Relaxed structures: Fm-3m Ir(111) on Pm-3m HfIr3(111)

4 cells of Ir(111) on 1 of HfIr3(111), with [01-1] along [10-1]; the film is strained by +2.4% and +2.4% in the plane and −1.0% along its normal. The learned potential PET-MAD placed the film on the substrate, for up to three pairs of terminations. DFT then relaxed up to 6 Å on each side of the interface, with the rest of the substrate held and the rest of the film rigid, and the same atoms of each slab alone.

The interface (Hf6Ir42), relaxed in r2SCAN+rVV10:
48
Lattice="5.5522 0 0 -2.7761 4.8083 0 0 0 38.4" pbc="T T F"
Ir 0.001 1.603 6.999
Hf 2.778 1.599 7.024
Ir -1.388 4.003 6.999
Ir 1.383 3.999 6.998
Ir 1.391 0.806 9.216
Ir 4.162 0.802 9.215
Hf -0.006 3.208 9.202
Ir 2.775 3.201 9.214
Hf 0 0 11.486
Ir 2.776 0 11.486
Ir -1.388 2.404 11.486
Ir 1.388 2.404 11.486
Hf 2.784 1.598 13.741
Ir 0.008 1.597 13.761
Ir -1.388 4.007 13.763
Ir 1.397 4.003 13.761
Ir 1.404 0.802 16.032
Ir 4.168 0.799 16.033
Hf 0.006 3.202 16.002
Ir 2.783 3.192 16.032
Hf -2.76 4.799 18.221
Ir -1.377 2.392 18.314
Ir 1.412 2.391 18.314
Ir 0.016 4.805 18.314
Ir 0.019 3.195 20.448
Ir 1.417 0.795 20.517
Ir 4.175 0.795 20.525
Ir 2.797 3.184 20.517
Ir -0.001 1.605 22.689
Ir -1.385 4.005 22.694
Ir 1.386 4.007 22.689
Ir 2.774 1.604 22.752
Ir 2.775 0.003 24.892
Ir 5.55 0.002 24.888
Ir 1.381 2.409 24.89
Ir 4.161 2.404 24.892
Ir 1.376 0.808 27.085
Ir 4.152 0.808 27.085
Ir -0.012 3.212 27.085
Ir 2.764 3.212 27.085
Ir -0.011 1.611 29.266
Ir 2.766 1.611 29.266
Ir -1.399 4.015 29.266
Ir 1.377 4.015 29.266
Ir 2.767 0.01 31.392
Ir 5.543 0.01 31.392
Ir 1.378 2.414 31.392
Ir 4.154 2.414 31.392

The strained slab of Fm-3m Ir(111) alone (Ir24), relaxed in r2SCAN+rVV10:
24
Lattice="5.5522 0 0 -2.7761 4.8083 0 0 0 24" pbc="T T F"
Ir 1.408 0.791 6.599
Ir 4.184 0.791 6.599
Ir 0.02 3.195 6.599
Ir 2.796 3.195 6.599
Ir -0.001 1.604 8.732
Ir 2.776 1.604 8.732
Ir -1.389 4.008 8.732
Ir 1.387 4.008 8.732
Ir 2.773 0.003 10.907
Ir 5.55 0.003 10.907
Ir 1.385 2.407 10.907
Ir 4.161 2.407 10.907
Ir 1.386 0.803 13.109
Ir 4.162 0.803 13.109
Ir -0.002 3.207 13.109
Ir 2.774 3.207 13.109
Ir 0 1.605 15.29
Ir 2.776 1.605 15.29
Ir -1.388 4.01 15.29
Ir 1.388 4.01 15.29
Ir 0.001 0.004 17.415
Ir 2.777 0.004 17.415
Ir -1.387 2.408 17.415
Ir 1.389 2.408 17.415
